Relaxed structures from a DFT study of these cases:
- atomic S on the Al(111) surface; 2.0 S atoms/nm²
- subsurface interstitial S under the Al(111) surface; 2.0 S atoms/nm²
- inward diffusion of S at the Al(111) surface; 2.0 S atoms/nm²
- outward diffusion of S at the Al(111) surface; 2.0 S atoms/nm²
- the transition state for diffusion of S into the Al(111) surface; 2.0 S atoms/nm²

They can include metastable forms, forms that only their symmetry keeps from distorting, and reference structures, such as a clean host or a free molecule. Many lattices were held, and may come from another functional. Learned potentials proposed many of the starting structures, and made any amorphous part.

A slab (42 Al and 1 S atoms), relaxed in rev-vdW-DF2 with the first 14 atoms held:
43
Lattice="7.553 0 0 -3.7765 6.5411 0 0 0 25.2" pbc="T T F"
Al 4.316 0.623 5.5
Al -0.54 1.557 5.5
Al 2.158 2.492 5.5
Al 4.856 3.426 5.5
Al 0 4.361 5.5
Al 2.697 5.295 5.5
Al -2.158 6.23 5.5
Al 5.935 0.311 7.831
Al 1.079 1.246 7.831
Al 3.776 2.18 7.831
Al -1.079 3.115 7.831
Al 1.618 4.049 7.831
Al 4.316 4.984 7.831
Al -0.54 5.918 7.831
Al 7.551 0.002 10.13
Al 2.701 0.937 10.134
Al 5.395 1.871 10.136
Al 0.538 2.802 10.137
Al 3.24 3.737 10.138
Al -1.616 4.669 10.134
Al 1.079 5.611 10.136
Al 4.329 0.621 12.517
Al -0.541 1.566 12.518
Al 2.167 2.497 12.527
Al 4.854 3.417 12.517
Al 0.003 4.356 12.525
Al 2.7 5.301 12.526
Al -2.154 6.232 12.533
Al 1.08 1.252 14.823
Al 3.78 2.168 14.848
Al -1.087 3.123 14.846
Al 4.324 4.982 14.821
Al -0.529 5.923 14.819
Al 5.953 0.318 14.85
Al 1.627 4.052 14.928
Al 0.05 0.046 17.171
Al 2.734 0.877 17.168
Al 0.464 2.757 17.231
Al 3.334 3.686 17.228
Al -1.665 4.675 17.17
Al 1.092 5.695 17.231
Al 5.406 1.861 17.297
S 1.637 4.041 18.831

A slab (42 Al and 1 S atoms), relaxed in rev-vdW-DF2 with the first 14 atoms held:
43
Lattice="7.553 0 0 -3.7765 6.5411 0 0 0 25.2" pbc="T T F"
Al 4.316 0.623 5.5
Al -0.54 1.557 5.5
Al 2.158 2.492 5.5
Al 4.856 3.426 5.5
Al 0 4.361 5.5
Al 2.697 5.295 5.5
Al -2.158 6.23 5.5
Al 5.935 0.311 7.831
Al 1.079 1.246 7.831
Al 3.776 2.18 7.831
Al -1.079 3.115 7.831
Al 1.618 4.049 7.831
Al 4.316 4.984 7.831
Al -0.54 5.918 7.831
Al 0.004 0.007 10.122
Al 2.691 0.947 10.075
Al 5.41 1.868 10.075
Al 3.229 3.737 10.127
Al -1.614 4.663 10.126
Al 1.071 5.594 10.075
Al 0.541 2.804 10.15
Al 4.315 0.621 12.307
Al -0.564 1.558 12.535
Al 2.172 2.47 12.538
Al 4.862 3.392 12.487
Al 0.016 4.381 12.535
Al 2.67 5.31 12.483
Al -2.131 6.25 12.483
S 4.317 0.625 14.671
Al 4.319 4.99 14.722
Al 0.733 1.198 15.007
Al -0.949 3.453 15.004
Al 1.844 3.782 15
Al 4.186 2.563 15.978
Al -1.07 6.088 15.984
Al 2.286 6.32 15.98
Al 0.536 2.811 17.454
Al 0.602 0.085 17.841
Al -1.856 4.117 17.838
Al 2.867 4.229 17.826
Al 5.711 1.39 18.216
Al 2.957 1.459 18.209
Al 0.499 5.579 18.217

A slab (42 Al and 1 S atoms), relaxed in rev-vdW-DF2 with the first 14 atoms held:
43
Lattice="7.553 0 0 -3.7765 6.5411 0 0 0 25.2" pbc="T T F"
Al 4.316 0.623 5.5
Al -0.54 1.557 5.5
Al 2.158 2.492 5.5
Al 4.856 3.426 5.5
Al 0 4.361 5.5
Al 2.697 5.295 5.5
Al -2.158 6.23 5.5
Al 5.935 0.311 7.831
Al 1.079 1.246 7.831
Al 3.776 2.18 7.831
Al -1.079 3.115 7.831
Al 1.618 4.049 7.831
Al 4.316 4.984 7.831
Al -0.54 5.918 7.831
Al 7.547 0.003 10.127
Al 2.705 0.952 10.107
Al 5.398 1.874 10.131
Al 0.539 2.799 10.132
Al -1.639 4.674 10.108
Al 1.087 5.594 10.107
Al 3.232 3.738 10.168
Al 4.345 0.577 12.423
Al -0.064 4.362 12.418
Al -2.134 6.285 12.419
Al -0.544 1.559 12.514
Al 2.152 2.498 12.542
Al 4.852 3.425 12.54
Al 2.697 5.301 12.537
Al 3.865 1.983 14.734
Al 1.386 4.079 14.73
Al 4.443 5.175 14.731
Al 5.977 0.287 14.934
Al 1.077 1.31 14.933
Al -1.135 3.097 14.934
Al -0.544 5.927 14.981
S 3.228 3.749 16.143
Al 7.514 0.036 17.377
Al 2.744 0.95 17.387
Al 5.425 1.888 17.381
Al 0.525 2.77 17.378
Al -1.669 4.722 17.393
Al 1.047 5.561 17.389
Al 3.22 3.748 18.532

A slab (42 Al and 1 S atoms), relaxed in rev-vdW-DF2 with the first 14 atoms held:
43
Lattice="7.553 0 0 -3.7765 6.5411 0 0 0 25.2" pbc="T T F"
Al 4.316 0.623 5.5
Al -0.54 1.557 5.5
Al 2.158 2.492 5.5
Al 4.856 3.426 5.5
Al 0 4.361 5.5
Al 2.697 5.295 5.5
Al -2.158 6.23 5.5
Al 5.935 0.311 7.831
Al 1.079 1.246 7.831
Al 3.776 2.18 7.831
Al -1.079 3.115 7.831
Al 1.618 4.049 7.831
Al 4.316 4.984 7.831
Al -0.54 5.918 7.831
Al 2.679 0.927 10.107
Al 5.407 1.85 10.108
Al 0.54 2.799 10.131
Al 3.245 3.75 10.11
Al -1.615 4.668 10.133
Al 1.08 5.598 10.132
Al 3.777 6.533 10.167
Al 4.254 0.608 12.42
Al 2.182 2.535 12.422
Al 4.886 3.368 12.425
Al -0.539 1.547 12.54
Al -0.003 4.35 12.513
Al 2.695 5.285 12.541
Al -2.161 6.211 12.541
Al 5.708 0.316 14.73
Al 1.208 1.408 14.726
Al 4.405 4.763 14.737
Al -1.036 3.064 14.947
Al 1.618 4.085 14.928
Al -0.596 5.873 14.922
Al 3.776 2.166 14.991
S 3.772 6.529 16.146
Al 2.637 0.996 17.389
Al 5.354 1.821 17.399
Al 0.487 2.844 17.395
Al 3.282 3.762 17.394
Al -1.592 4.705 17.379
Al 1.054 5.576 17.358
Al 3.778 6.518 18.535

A slab (42 Al and 1 S atoms), relaxed in rev-vdW-DF2 with the first 14 atoms held:
43
Lattice="7.553 0 0 -3.7765 6.5411 0 0 0 25.2" pbc="T T F"
Al 4.316 0.623 5.5
Al -0.54 1.557 5.5
Al 2.158 2.492 5.5
Al 4.856 3.426 5.5
Al 0 4.361 5.5
Al 2.697 5.295 5.5
Al -2.158 6.23 5.5
Al 5.935 0.311 7.831
Al 1.079 1.246 7.831
Al 3.776 2.18 7.831
Al -1.079 3.115 7.831
Al 1.618 4.049 7.831
Al 4.316 4.984 7.831
Al -0.54 5.918 7.831
Al -0.001 0.003 10.138
Al 2.696 0.934 10.136
Al 5.396 1.87 10.139
Al 0.539 2.809 10.135
Al 3.231 3.737 10.138
Al -1.62 4.675 10.135
Al 1.076 5.611 10.137
Al 4.306 0.616 12.518
Al -0.544 1.553 12.536
Al 2.149 2.496 12.529
Al 4.854 3.428 12.536
Al 0.009 4.36 12.518
Al 2.694 5.311 12.515
Al -2.154 6.234 12.539
Al 3.772 2.176 14.825
Al -1.079 3.113 14.83
Al 1.633 4.053 14.848
Al 4.308 4.982 14.826
Al 5.916 0.319 14.853
Al 1.078 1.244 14.937
Al -0.539 5.899 14.851
Al 2.765 0.89 17.232
Al 5.321 1.881 17.17
Al 0.538 2.909 17.223
Al 3.269 3.795 17.173
Al -1.596 4.626 17.179
Al 3.684 6.503 17.228
Al 1.074 5.615 17.295
S 1.058 1.264 18.829

A slab (42 Al and 1 S atoms), relaxed in rev-vdW-DF2 with the first 14 atoms held:
43
Lattice="7.553 0 0 -3.7765 6.5411 0 0 0 25.2" pbc="T T F"
Al 4.316 0.623 5.5
Al -0.54 1.557 5.5
Al 2.158 2.492 5.5
Al 4.856 3.426 5.5
Al 0 4.361 5.5
Al 2.697 5.295 5.5
Al -2.158 6.23 5.5
Al 5.935 0.311 7.831
Al 1.079 1.246 7.831
Al 3.776 2.18 7.831
Al -1.079 3.115 7.831
Al 1.618 4.049 7.831
Al 4.316 4.984 7.831
Al -0.54 5.918 7.831
Al 0.003 0 10.14
Al 2.703 0.937 10.129
Al 5.395 1.867 10.142
Al 0.54 2.804 10.142
Al 3.236 3.736 10.149
Al -1.623 4.672 10.128
Al 1.081 5.601 10.129
Al 4.331 0.608 12.536
Al 2.144 2.485 12.523
Al 4.872 3.415 12.523
Al -0.015 4.355 12.535
Al 2.702 5.31 12.521
Al -2.152 6.248 12.534
Al -0.538 1.556 12.559
Al 3.768 2.178 14.814
Al 1.628 4.056 14.812
Al 4.326 4.971 14.813
Al -0.535 5.916 14.823
Al 5.96 0.329 14.92
Al 1.051 1.251 14.919
Al -1.069 3.08 14.921
Al 2.73 0.913 17.18
Al 5.281 1.907 17.243
Al 0.639 2.877 17.242
Al 3.239 3.733 17.236
Al -1.617 4.699 17.18
Al 1.051 5.585 17.182
Al 3.798 6.414 17.241
S -0.536 1.552 18.785
